Relaxed structures from a DFT study of an interstitial O2 molecule in amorphous In2O3

They can include metastable forms and reference structures, such as a clean host or a free molecule. Learned potentials proposed many of the starting structures, and made any amorphous part.

A periodic cell (In72O110, net moment 2 μB), relaxed in r2SCAN:
182
Lattice="13.4333 0 0 0 13.4333 0 0 0 13.4333" pbc="T T T"
In 13.084 8.072 0.048
O 11.926 0.365 0.148
In 9.904 6.693 0.202
In 9.767 10.081 0.222
In 2.018 10.772 0.192
In 7.512 1.147 0.345
O 6.786 3.066 0.278
O 1.053 3.99 0.396
O 5.543 7.372 0.399
O 3.933 4.691 0.744
In 12.543 4.79 0.831
In 12.587 11.838 0.891
O 2.997 12.414 0.956
O 11.159 8.425 1.076
O 0.495 9.64 1.157
O 5.962 13.378 1.319
In 2.713 2.893 1.403
In 7.942 4.407 1.354
In 7.256 8.317 1.429
O 1.086 1.42 1.454
O 3.42 9.619 1.542
O 6.059 10.117 1.468
In 10.515 1.176 1.614
O 12.03 2.872 1.657
O 8.406 6.532 1.772
In 7.463 11.785 1.773
O 0.089 6.532 1.938
O 10.884 5.429 1.966
O 8.628 9.906 2.007
O 8.591 0.277 2.146
In 4.871 6.218 2.086
In 1.906 8.276 2.103
O 10.94 11.611 2.251
O 9.175 3.004 2.39
O 0.285 12.221 2.589
In 2.072 13.241 2.639
O 6.349 4.883 2.659
O 3.538 1.447 2.772
O 2.983 6.631 2.846
In 11.574 7.216 2.772
In 4.679 10.446 3.07
In 13.383 2.172 3.184
O 1.796 3.566 3.194
O 6.3 7.644 3.309
In 5.259 0.38 3.351
O 11.617 0.902 3.4
O 6.412 2.108 3.413
In 1.202 5.553 3.47
In 10.132 10.023 3.451
In 10.695 3.897 3.576
O 6.309 11.876 3.597
O 3.583 12.155 3.836
In 8.335 1.574 3.928
O 9.967 7.936 3.945
In 8.124 6.717 4.028
In 12.128 12.41 3.983
O 1.375 8.85 4.057
O 12.691 3.878 4.295
O 1.206 0.968 4.447
In 6.037 3.928 4.491
O 11.906 10.399 4.513
In 2.967 2.359 4.629
O 12.505 6.956 4.563
O 9.539 5.251 4.766
O 4.673 9.375 4.849
O 9.872 2.504 5.03
O 9.027 10.768 4.991
O 4.101 4.067 5.13
O 0.986 11.728 5.175
In 12.986 8.865 5.251
O 4.527 0.96 5.425
O 1.447 5.611 5.445
O 7.872 0.248 5.478
O 6.759 5.716 5.473
In 7.266 11.72 5.45
In 5.85 7.767 5.64
In 2.753 8.795 5.575
In 10.773 6.658 5.834
O 7.995 7.988 5.947
O 7.13 2.906 5.965
In 3.662 12.292 5.97
O 12.199 13.198 6.08
O 0.483 11.196 6.154
In 0.164 4.144 6.292
In 0.574 0.832 6.549
In 10.845 1.486 6.501
O 1.947 2.791 6.453
O 3.835 7.261 6.535
In 8.482 4.245 6.622
In 3.175 5.251 6.554
In 6.357 1.063 6.695
O 11.232 8.516 6.708
In 9.287 9.566 6.688
O 0.857 8.533 6.812
O 2.836 10.505 6.781
O 5.573 12.187 6.751
O 12.232 5.57 6.976
O 12.673 2.414 7.127
O 2.413 0.018 7.167
O 9.52 5.897 7.441
O 7.738 10.923 7.355
In 3.189 1.797 7.834
O 9.892 3.073 7.842
O 1.454 5.232 7.924
O 6.016 8.115 7.86
In 0.313 6.933 8.03
O 10.316 0.228 8.105
In 7.782 7 8.101
O 10.416 10.891 8.096
O 5.18 2.091 8.174
In 11.992 12.261 8.325
In 1.535 10.033 8.365
In 5.971 10.698 8.421
O 7.543 0.646 8.519
In 11.023 4.787 8.524
O 7.317 4.852 8.581
O 4.035 5.188 8.556
O 9.087 8.533 8.639
O 0.124 0.292 8.716
In 4.133 7.741 8.749
In 8.834 12.102 8.785
In 11.191 8.852 8.895
O 12.901 10.269 8.927
O 1.977 8.069 9.121
O 4.295 9.84 9.214
In 5.554 4.015 9.301
In 9.297 1.634 9.375
O 2.098 2.604 9.398
O 12.159 6.978 9.361
O 12.828 4.132 9.518
In 12.98 2.107 9.607
In 2.232 4.755 9.759
O 5.511 12.353 9.777
O 1.883 11.365 9.875
In 6.103 0.908 10.027
O 7.68 10.696 10.013
O 7.655 6.995 10.39
O 10.322 4.975 10.506
O 12.128 12.439 10.527
O 11.085 1.732 10.628
In 3.814 11.354 10.65
O 4.998 2.517 10.726
O 8.335 2.887 10.739
In 8.185 4.988 10.714
O 8.964 13.114 10.657
O 3.938 7.107 10.789
In 8.476 8.898 10.788
In 0.881 12.894 10.812
O 10.584 9.319 10.885
In 12.428 5.566 11.022
O 1.12 5.97 11.125
In 12.385 10.46 11.194
In 2.831 1.994 11.292
O 6.081 4.989 11.333
In 2.039 8.07 11.264
O 3.074 13.342 11.369
O 0.662 1.503 11.45
O 3.124 4.125 11.565
In 5.843 7.067 11.641
O 0.09 8.811 11.612
In 7.047 11.851 11.618
O 6.336 9.067 11.78
In 10.662 13.3 11.867
In 10.137 3.196 11.976
O 6.42 0.433 12.085
O 3.064 9.776 12.086
O 5.086 11.489 12.418
O 12.123 3.694 12.462
In 5.113 3.611 12.637
O 0.47 11.716 12.578
O 11.197 11.246 12.826
O 9.008 4.89 12.921
O 11.935 6.395 12.878
In 2.275 5.44 12.963
O 8.738 8.348 12.979
O 9.528 1.473 13.142
O 3.78 1.967 13.24
In 4.874 9.53 13.241
In 4.454 13.354 13.217
In 13.245 2.026 13.312
O 8.308 11.655 13.268
O 1.849 7.414 13.408

A periodic cell (In72O110, net moment 2 μB), relaxed in HSE06:
182
Lattice="13.4333 0 0 0 13.4333 0 0 0 13.4333" pbc="T T T"
O 11.91 0.394 0.113
In 13.111 8.048 0.06
In 9.919 6.724 0.209
In 2.016 10.751 0.209
In 7.509 1.156 0.339
O 6.8 3.076 0.262
O 1.053 3.973 0.381
O 5.566 7.376 0.394
In 9.817 10.151 0.36
O 3.93 4.675 0.717
In 12.542 4.784 0.829
In 12.574 11.904 0.859
O 2.988 12.4 0.959
O 11.198 8.385 1.102
O 0.554 9.575 1.171
In 7.957 4.419 1.333
O 5.955 13.391 1.323
O 1.084 1.406 1.438
In 2.709 2.864 1.384
In 7.273 8.329 1.431
O 6.054 10.12 1.487
In 10.498 1.254 1.573
O 12.05 2.867 1.629
O 3.439 9.617 1.559
O 8.412 6.53 1.754
In 7.436 11.794 1.787
O 10.898 5.411 1.981
In 4.911 6.207 2.049
O 0.107 6.478 1.965
O 8.592 0.296 2.124
In 1.944 8.267 2.114
O 8.598 9.915 2.071
O 10.938 11.461 2.18
O 9.18 3.027 2.377
O 6.35 4.858 2.639
O 0.276 12.201 2.56
In 2.063 13.227 2.636
O 3.53 1.43 2.77
O 3.032 6.623 2.806
In 11.589 7.182 2.786
In 4.685 10.438 3.093
In 13.363 2.139 3.164
O 1.799 3.539 3.166
O 11.631 0.826 3.278
O 6.326 7.624 3.287
In 5.251 0.384 3.359
O 6.411 2.1 3.437
In 1.308 5.529 3.422
In 10.11 9.985 3.509
In 10.672 3.907 3.604
O 6.303 11.887 3.614
O 3.575 12.139 3.849
In 8.332 1.56 3.901
O 9.959 7.91 3.935
In 12.113 12.377 3.939
In 8.124 6.722 4.032
O 1.387 8.785 4.079
O 12.651 3.793 4.307
O 1.2 0.96 4.424
In 6.027 3.929 4.479
O 11.909 10.389 4.514
In 2.953 2.351 4.619
O 12.456 6.959 4.597
O 9.522 5.247 4.8
O 4.669 9.324 4.841
O 9.906 2.415 4.957
O 9.018 10.774 5.028
O 4.093 4.056 5.126
In 12.978 8.844 5.243
O 0.999 11.605 5.177
O 4.524 0.965 5.42
O 1.444 5.566 5.399
O 7.831 0.272 5.471
O 6.748 5.717 5.453
In 7.27 11.748 5.465
In 2.752 8.806 5.599
In 5.849 7.741 5.662
In 10.743 6.664 5.864
O 7.122 2.94 5.973
O 7.985 7.996 5.956
In 3.658 12.303 5.976
O 12.196 13.233 6.012
O 0.435 11.276 6.177
In 0.133 4.155 6.258
O 1.929 2.787 6.435
In 0.553 0.854 6.528
In 10.848 1.494 6.491
In 3.156 5.245 6.545
O 3.799 7.255 6.555
In 6.351 1.104 6.694
In 8.409 4.304 6.673
O 11.19 8.528 6.712
In 9.252 9.575 6.722
O 5.563 12.192 6.742
O 0.825 8.553 6.822
O 2.826 10.512 6.792
O 12.209 5.566 6.986
O 2.396 0.044 7.126
O 12.662 2.429 7.119
O 7.731 10.964 7.383
O 9.5 5.91 7.477
In 3.178 1.809 7.808
O 9.861 3.083 7.808
O 1.431 5.252 7.901
O 5.998 8.021 7.852
In 0.315 6.947 8.039
O 10.317 0.244 8.093
O 10.416 10.916 8.107
O 5.16 2.077 8.179
In 7.789 7.027 8.161
In 1.515 10.054 8.373
In 5.968 10.809 8.437
In 11.982 12.279 8.359
O 7.537 0.666 8.53
In 11.018 4.75 8.511
O 3.985 5.082 8.534
O 7.289 4.874 8.61
O 0.098 0.295 8.689
In 4.126 7.799 8.746
O 9.072 8.57 8.659
In 8.848 12.11 8.813
In 11.189 8.863 8.878
O 12.897 10.289 8.933
O 1.985 8.114 9.13
O 4.356 9.87 9.222
In 5.537 4.018 9.313
In 9.3 1.646 9.358
O 2.094 2.571 9.392
O 12.186 7.013 9.365
O 12.819 4.118 9.524
In 12.989 2.097 9.608
In 2.194 4.713 9.726
O 5.481 12.388 9.792
O 1.901 11.384 9.874
In 6.112 0.911 10.037
O 7.689 10.729 10.057
O 7.691 7.017 10.436
O 10.331 4.987 10.483
O 12.16 12.437 10.544
O 11.089 1.741 10.604
O 5.022 2.517 10.732
O 8.372 2.916 10.72
In 8.189 5.003 10.733
In 3.815 11.351 10.669
O 8.995 13.139 10.65
O 3.965 7.142 10.758
In 8.502 8.932 10.842
O 10.604 9.318 10.846
In 0.889 12.879 10.844
In 12.425 5.579 11.003
O 1.125 5.958 11.089
In 12.372 10.444 11.201
In 2.845 1.982 11.282
O 6.079 5.005 11.338
In 2.048 8.06 11.272
O 0.668 1.488 11.445
O 3.071 13.338 11.394
O 3.113 4.105 11.533
In 5.849 7.084 11.636
O 0.116 8.834 11.649
In 7.056 11.849 11.666
O 6.362 9.066 11.827
In 10.681 13.323 11.843
In 10.152 3.212 11.952
O 6.438 0.422 12.087
O 3.075 9.769 12.105
O 5.089 11.493 12.424
O 12.122 3.696 12.457
In 5.118 3.612 12.634
O 0.479 11.709 12.603
O 11.191 11.26 12.804
O 9.031 4.92 12.909
In 2.269 5.403 12.932
O 11.952 6.388 12.875
O 8.807 8.424 13.023
O 9.518 1.506 13.124
O 3.79 1.96 13.229
In 4.444 13.345 13.233
In 13.254 2.039 13.299
In 4.886 9.539 13.258
O 8.302 11.658 13.312
O 1.858 7.365 13.388

A periodic cell (In72O110, charge -1, net moment 1 μB), relaxed in r2SCAN:
182
Lattice="13.4333 0 0 0 13.4333 0 0 0 13.4333" pbc="T T T"
In 13.109 8.057 0.008
O 11.946 0.379 0.117
O 6.822 3.077 0.242
In 9.932 6.737 0.208
In 2.014 10.775 0.207
In 9.838 10.18 0.344
In 7.544 1.153 0.372
O 1.063 3.983 0.387
O 5.551 7.369 0.39
O 3.942 4.688 0.735
In 12.553 4.787 0.831
In 12.576 11.851 0.848
O 3.053 12.398 0.95
O 11.2 8.39 1.055
O 0.508 9.6 1.134
In 7.958 4.424 1.335
O 5.982 13.388 1.323
O 1.106 1.416 1.438
In 2.733 2.887 1.388
In 7.263 8.329 1.409
O 3.417 9.611 1.532
O 6.038 10.126 1.455
In 10.548 1.156 1.619
O 12.021 2.874 1.692
O 8.419 6.535 1.762
In 7.456 11.779 1.781
O 0.132 6.511 1.932
O 10.849 11.359 1.94
O 10.924 5.467 1.978
In 4.882 6.224 2.079
In 1.907 8.269 2.106
O 8.559 9.89 2.077
O 8.628 0.281 2.156
O 9.177 3.034 2.376
O 0.38 12.114 2.499
O 6.34 4.863 2.623
In 2.105 13.229 2.616
O 3.558 1.438 2.757
O 2.995 6.627 2.846
In 11.644 7.262 2.775
In 4.664 10.458 3.052
In 13.401 2.151 3.18
O 1.829 3.545 3.186
O 11.783 0.701 3.272
O 6.324 7.61 3.308
In 5.278 0.378 3.362
O 6.434 2.103 3.373
In 10.73 3.92 3.543
In 1.221 5.529 3.464
In 10.127 10.06 3.454
O 6.306 11.877 3.595
O 3.588 12.161 3.846
In 8.358 1.597 3.934
O 10.007 7.95 3.939
In 8.18 6.739 4.017
O 1.413 8.916 4.045
In 12.516 12.394 4.14
O 12.74 3.882 4.282
O 1.211 0.92 4.437
O 11.934 10.438 4.385
In 6.075 3.916 4.458
In 2.997 2.353 4.615
O 12.57 7.057 4.569
O 9.592 5.254 4.774
O 4.709 9.361 4.806
O 10.049 2.383 4.88
O 9.039 10.79 5.005
O 4.151 4.054 5.138
In 13.031 8.997 5.275
O 4.555 0.988 5.413
O 1.488 5.583 5.432
In 7.262 11.721 5.445
O 7.871 0.243 5.452
O 6.829 5.686 5.465
O 0.894 11.812 5.542
In 5.881 7.766 5.618
In 2.79 8.806 5.553
In 10.833 6.695 5.81
O 7.27 2.887 5.869
O 8.014 8.006 5.927
In 3.621 12.268 5.982
O 12.228 13.261 6.127
In 0.202 4.133 6.292
O 1.979 2.769 6.433
In 10.894 1.52 6.504
In 3.214 5.26 6.542
O 3.869 7.258 6.501
O 0.314 11.077 6.487
In 0.662 0.799 6.587
In 8.444 4.354 6.627
In 6.392 1.085 6.673
O 11.254 8.562 6.694
In 9.296 9.588 6.693
O 5.572 12.217 6.729
O 0.911 8.496 6.782
O 2.999 10.44 6.831
O 12.267 5.575 6.944
O 2.52 0.055 7.246
O 12.733 2.417 7.156
O 9.557 5.964 7.44
O 7.753 10.96 7.362
In 3.279 1.856 7.822
O 9.902 3.117 7.778
O 6.028 8.091 7.829
O 1.485 5.233 7.913
In 0.352 6.939 8.021
O 10.354 0.256 8.102
O 5.268 2.177 8.135
In 7.809 7.048 8.127
O 10.439 10.915 8.079
In 1.502 10.093 8.276
In 12.045 12.247 8.268
In 5.983 10.79 8.415
O 7.579 0.674 8.493
In 11.052 4.816 8.496
O 4.061 5.18 8.54
O 7.346 4.895 8.573
O 9.093 8.585 8.636
O 0.176 0.288 8.711
In 4.145 7.804 8.721
In 8.876 12.126 8.786
In 11.203 8.828 8.881
O 12.891 10.221 8.967
O 2.006 8.118 9.098
In 9.332 1.675 9.334
In 5.591 4.046 9.307
O 12.175 6.945 9.328
O 4.414 9.849 9.29
O 2.149 2.624 9.38
O 12.846 4.131 9.505
In 13.002 2.105 9.575
In 2.273 4.767 9.748
O 1.904 11.358 9.844
O 5.53 12.418 9.775
In 6.194 0.951 10.043
O 7.72 10.726 10.031
O 7.7 7.024 10.411
O 10.346 4.958 10.486
O 12.165 12.455 10.472
O 11.102 1.753 10.606
In 3.828 11.38 10.64
O 8.969 13.16 10.644
O 5.024 2.524 10.71
O 8.338 2.901 10.706
In 8.22 5.014 10.726
O 3.96 7.119 10.757
In 8.515 8.937 10.843
In 0.899 12.888 10.788
O 10.624 9.249 10.867
In 12.453 5.554 11.007
O 1.145 5.973 11.101
In 2.064 8.095 11.238
In 12.394 10.454 11.152
In 2.855 1.992 11.272
O 6.106 5.004 11.323
O 0.686 1.511 11.426
O 3.08 13.341 11.374
O 3.152 4.129 11.561
In 5.856 7.087 11.625
O 0.113 8.808 11.587
In 7.08 11.874 11.63
O 6.377 9.071 11.814
In 10.694 13.301 11.823
In 10.147 3.191 11.971
O 6.45 0.456 12.099
O 3.073 9.798 12.083
O 5.115 11.502 12.396
O 12.132 3.678 12.473
In 5.132 3.617 12.629
O 0.488 11.719 12.565
O 11.187 11.289 12.694
O 9.04 4.921 12.906
O 11.963 6.375 12.859
In 2.286 5.439 12.951
O 8.79 8.428 13.027
O 9.552 1.484 13.144
O 3.802 1.968 13.224
In 4.875 9.546 13.228
In 4.486 13.359 13.207
In 13.271 2.023 13.293
O 8.314 11.686 13.294
O 1.878 7.41 13.382

A periodic cell (In72O110, charge -1, net moment 1 μB), relaxed in HSE06:
182
Lattice="13.4333 0 0 0 13.4333 0 0 0 13.4333" pbc="T T T"
In 13.135 8.034 0.027
O 11.937 0.384 0.109
O 6.831 3.08 0.236
In 9.949 6.737 0.217
In 2.021 10.762 0.206
In 7.549 1.158 0.357
O 1.069 3.973 0.382
O 5.576 7.374 0.375
In 9.848 10.186 0.361
O 3.942 4.674 0.708
In 12.559 4.774 0.836
In 12.57 11.88 0.85
O 3.042 12.394 0.942
O 11.234 8.347 1.068
O 0.561 9.56 1.143
In 7.973 4.422 1.328
O 5.987 13.397 1.318
O 1.109 1.408 1.434
In 2.733 2.863 1.374
In 7.285 8.33 1.411
O 3.439 9.617 1.539
O 6.044 10.12 1.467
In 10.546 1.192 1.605
O 12.044 2.857 1.672
O 8.431 6.525 1.75
In 7.445 11.779 1.778
O 10.882 11.298 1.942
O 10.943 5.44 1.995
In 4.924 6.216 2.039
O 0.149 6.472 1.962
O 8.633 0.291 2.14
In 1.944 8.276 2.116
O 8.562 9.904 2.081
O 9.19 3.043 2.38
O 0.371 12.126 2.502
O 6.34 4.84 2.602
In 2.108 13.219 2.615
O 3.556 1.425 2.755
O 3.047 6.633 2.799
In 11.648 7.226 2.789
In 4.681 10.443 3.071
O 11.774 0.68 3.238
In 13.391 2.129 3.173
O 1.834 3.526 3.163
O 6.351 7.599 3.276
In 5.281 0.386 3.361
O 6.443 2.101 3.401
In 1.336 5.517 3.413
In 10.124 10.05 3.472
In 10.713 3.92 3.578
O 6.308 11.886 3.596
O 3.59 12.143 3.848
In 8.362 1.581 3.911
O 9.997 7.95 3.916
In 8.183 6.756 4.022
O 1.419 8.86 4.062
In 12.509 12.397 4.142
O 12.697 3.803 4.303
O 1.213 0.932 4.431
O 11.927 10.447 4.414
In 6.067 3.925 4.451
In 2.993 2.348 4.611
O 12.517 7.073 4.6
O 9.585 5.267 4.792
O 4.698 9.302 4.794
O 10.022 2.363 4.886
O 9.017 10.777 5.011
O 4.138 4.063 5.108
In 13.02 8.987 5.266
O 7.841 0.269 5.447
O 4.558 0.992 5.394
O 1.481 5.554 5.386
O 6.815 5.7 5.435
In 7.27 11.75 5.446
O 0.891 11.789 5.536
In 5.875 7.733 5.637
In 2.782 8.811 5.575
In 10.809 6.704 5.838
O 7.224 2.929 5.906
O 8.001 8.013 5.933
In 3.605 12.282 5.976
O 12.232 13.292 6.109
In 0.174 4.155 6.26
O 1.982 2.795 6.425
In 10.902 1.537 6.507
In 3.188 5.246 6.531
O 3.827 7.25 6.527
O 0.316 11.117 6.493
In 0.644 0.833 6.582
In 8.427 4.361 6.648
In 6.381 1.114 6.67
O 11.211 8.571 6.702
In 9.265 9.597 6.707
O 5.559 12.221 6.705
O 0.876 8.518 6.794
O 2.982 10.452 6.83
O 12.244 5.575 6.958
O 12.731 2.439 7.147
O 2.505 0.094 7.202
O 7.75 11.001 7.372
O 9.538 5.955 7.459
In 3.258 1.882 7.817
O 9.894 3.119 7.78
O 6.009 7.985 7.821
O 1.459 5.265 7.895
In 0.348 6.963 8.035
O 10.353 0.27 8.096
O 10.436 10.937 8.081
O 5.245 2.129 8.155
In 7.813 7.046 8.158
In 1.477 10.121 8.275
In 12.034 12.268 8.287
In 5.982 10.899 8.414
O 7.576 0.685 8.509
In 11.048 4.794 8.497
O 4.002 5.004 8.502
O 7.334 4.891 8.596
O 9.073 8.602 8.642
O 0.152 0.298 8.704
In 4.133 7.883 8.712
In 8.89 12.134 8.804
In 11.19 8.85 8.871
O 12.88 10.241 8.978
O 2.007 8.17 9.107
In 9.337 1.673 9.339
In 5.588 4.034 9.31
O 12.188 6.982 9.336
O 4.464 9.892 9.273
O 2.121 2.586 9.39
O 12.837 4.121 9.521
In 13.012 2.1 9.595
In 2.231 4.722 9.718
O 1.917 11.382 9.836
O 5.497 12.448 9.782
In 6.183 0.95 10.041
O 7.722 10.757 10.053
O 7.718 7.026 10.43
O 10.355 4.976 10.477
O 12.187 12.448 10.49
O 11.112 1.753 10.602
In 3.826 11.377 10.649
O 9.006 13.17 10.642
O 5.042 2.526 10.718
O 8.383 2.921 10.708
In 8.226 5.017 10.739
O 3.983 7.146 10.708
O 10.612 9.272 10.843
In 0.901 12.875 10.814
In 8.511 8.951 10.851
In 12.45 5.572 10.995
O 1.15 5.964 11.068
In 2.065 8.083 11.24
In 12.381 10.441 11.162
In 2.859 1.981 11.274
O 6.105 5.011 11.326
O 0.689 1.492 11.441
O 3.081 13.339 11.391
O 3.135 4.109 11.534
In 5.857 7.093 11.608
O 0.127 8.826 11.624
In 7.086 11.878 11.652
O 6.391 9.063 11.826
In 10.717 13.308 11.816
In 10.165 3.198 11.964
O 6.467 0.447 12.092
O 3.088 9.786 12.091
O 5.119 11.503 12.394
O 12.136 3.671 12.479
In 5.138 3.615 12.625
O 0.492 11.713 12.592
O 11.187 11.292 12.7
O 9.06 4.928 12.905
In 2.28 5.408 12.923
O 11.985 6.361 12.862
O 8.828 8.44 13.037
O 9.553 1.504 13.145
O 3.813 1.962 13.218
In 4.895 9.552 13.234
In 4.483 13.351 13.216
In 13.272 2.022 13.298
O 8.307 11.674 13.307
O 1.884 7.37 13.361

A periodic cell (In72O110, charge -2), relaxed in r2SCAN:
182
Lattice="13.4333 0 0 0 13.4333 0 0 0 13.4333" pbc="T T T"
In 13.119 8.043 0.023
O 11.952 0.371 0.107
O 6.829 3.073 0.227
In 9.941 6.735 0.223
In 2.013 10.785 0.208
In 9.835 10.169 0.336
In 7.552 1.151 0.38
O 1.064 3.987 0.374
O 5.541 7.362 0.388
O 3.942 4.685 0.734
In 12.56 4.787 0.845
In 12.577 11.845 0.864
O 3.064 12.402 0.953
O 11.205 8.387 1.054
O 0.505 9.607 1.136
In 7.968 4.417 1.328
O 5.989 13.385 1.32
O 1.112 1.42 1.436
In 2.732 2.893 1.381
In 7.262 8.318 1.407
O 3.413 9.624 1.53
O 6.033 10.114 1.458
In 10.567 1.143 1.62
O 12.029 2.876 1.69
O 8.428 6.532 1.77
In 7.455 11.768 1.78
O 0.142 6.524 1.939
O 10.835 11.343 1.914
O 10.944 5.486 1.997
In 4.883 6.215 2.09
In 1.902 8.294 2.125
O 8.554 9.885 2.081
O 8.644 0.269 2.158
O 9.194 3.033 2.372
O 0.403 12.12 2.505
O 6.352 4.858 2.593
In 2.12 13.246 2.62
O 3.575 1.451 2.741
O 2.998 6.651 2.84
In 11.664 7.293 2.794
In 4.657 10.459 3.059
In 13.407 2.16 3.189
O 1.817 3.559 3.167
O 11.823 0.681 3.252
O 6.477 2.102 3.337
O 6.321 7.595 3.308
In 5.292 0.39 3.367
In 10.737 3.928 3.545
In 1.245 5.545 3.468
In 10.124 10.08 3.457
O 6.301 11.872 3.586
In 8.383 1.583 3.935
O 10.002 7.966 3.938
O 3.594 12.175 3.85
In 8.195 6.753 4.021
O 1.419 8.958 4.053
In 12.598 12.4 4.203
O 12.739 3.888 4.289
In 6.111 3.908 4.43
O 11.936 10.458 4.364
O 1.259 0.993 4.461
In 3.036 2.398 4.601
O 12.583 7.151 4.59
O 9.616 5.27 4.776
O 4.703 9.346 4.803
O 10.045 2.406 4.894
O 4.163 4.179 4.943
O 9.018 10.781 5.009
In 13.051 9.106 5.344
O 7.853 0.237 5.441
O 4.593 1.044 5.378
O 1.464 5.62 5.436
In 7.241 11.715 5.443
O 6.866 5.673 5.455
In 5.866 7.736 5.615
In 2.784 8.774 5.56
O 0.85 11.956 5.665
In 10.863 6.713 5.805
O 7.275 2.887 5.872
O 7.996 8.013 5.927
In 3.55 12.226 5.982
O 12.097 13.308 6.092
In 0.226 4.126 6.297
O 2.177 3.007 6.439
In 10.91 1.552 6.526
In 3.2 5.188 6.512
O 3.861 7.213 6.49
In 0.644 0.605 6.56
In 8.472 4.353 6.605
In 6.382 1.085 6.667
O 11.237 8.569 6.718
In 9.277 9.586 6.702
O 0.158 11.143 6.704
O 5.532 12.216 6.702
O 0.926 8.457 6.781
O 12.268 5.559 6.933
O 3.011 10.398 6.858
O 12.842 2.365 7.124
O 2.571 0.116 7.24
O 9.561 5.974 7.435
O 7.741 10.979 7.364
In 3.269 1.914 7.836
O 9.933 3.125 7.782
O 6.009 8.042 7.82
O 1.475 5.255 7.934
In 0.338 6.941 8.033
O 10.361 0.253 8.123
O 5.277 2.172 8.14
In 7.796 7.028 8.124
O 10.42 10.892 8.087
In 1.429 10.105 8.231
In 12.074 12.166 8.171
In 5.97 10.831 8.408
O 7.581 0.674 8.491
In 11.055 4.848 8.507
O 4.057 5.11 8.512
O 7.366 4.878 8.574
O 9.053 8.58 8.646
O 0.181 0.244 8.702
In 4.117 7.824 8.698
In 8.893 12.134 8.789
In 11.159 8.781 8.908
O 12.851 10.101 9.028
O 1.996 8.135 9.103
In 9.345 1.669 9.336
In 5.607 4.036 9.302
O 12.145 6.894 9.334
O 4.457 9.84 9.316
O 2.109 2.625 9.395
In 13.034 2.081 9.53
O 12.827 4.103 9.502
In 2.287 4.776 9.749
O 1.892 11.332 9.83
O 5.509 12.437 9.769
In 6.193 0.958 10.035
O 7.713 10.737 10.031
O 7.685 7.009 10.417
O 12.159 12.411 10.432
O 10.34 4.944 10.5
O 11.119 1.743 10.608
In 3.815 11.374 10.631
O 5.009 2.518 10.706
O 8.338 2.891 10.704
In 8.221 5.006 10.737
O 3.944 7.096 10.732
O 8.965 13.157 10.659
In 0.876 12.859 10.771
In 8.473 8.933 10.854
O 10.582 9.21 10.899
In 12.459 5.512 11.024
O 1.139 5.966 11.104
In 12.366 10.422 11.149
In 2.054 8.102 11.231
In 2.838 1.978 11.274
O 6.102 4.991 11.322
O 0.677 1.486 11.423
O 3.071 13.327 11.374
O 3.147 4.121 11.565
In 5.833 7.073 11.617
O 0.105 8.796 11.607
In 7.089 11.893 11.624
O 6.369 9.052 11.811
In 10.722 13.288 11.797
In 10.153 3.176 11.97
O 6.45 0.465 12.098
O 3.071 9.799 12.085
O 5.122 11.499 12.385
O 12.134 3.676 12.481
In 5.127 3.605 12.626
O 0.483 11.721 12.574
O 11.187 11.285 12.688
O 9.049 4.917 12.912
In 2.29 5.446 12.948
O 11.967 6.363 12.867
O 8.773 8.415 13.047
O 9.558 1.482 13.153
O 3.797 1.961 13.219
In 4.875 9.546 13.228
In 4.491 13.354 13.201
In 13.274 2.017 13.289
O 8.306 11.669 13.294
O 1.887 7.415 13.381
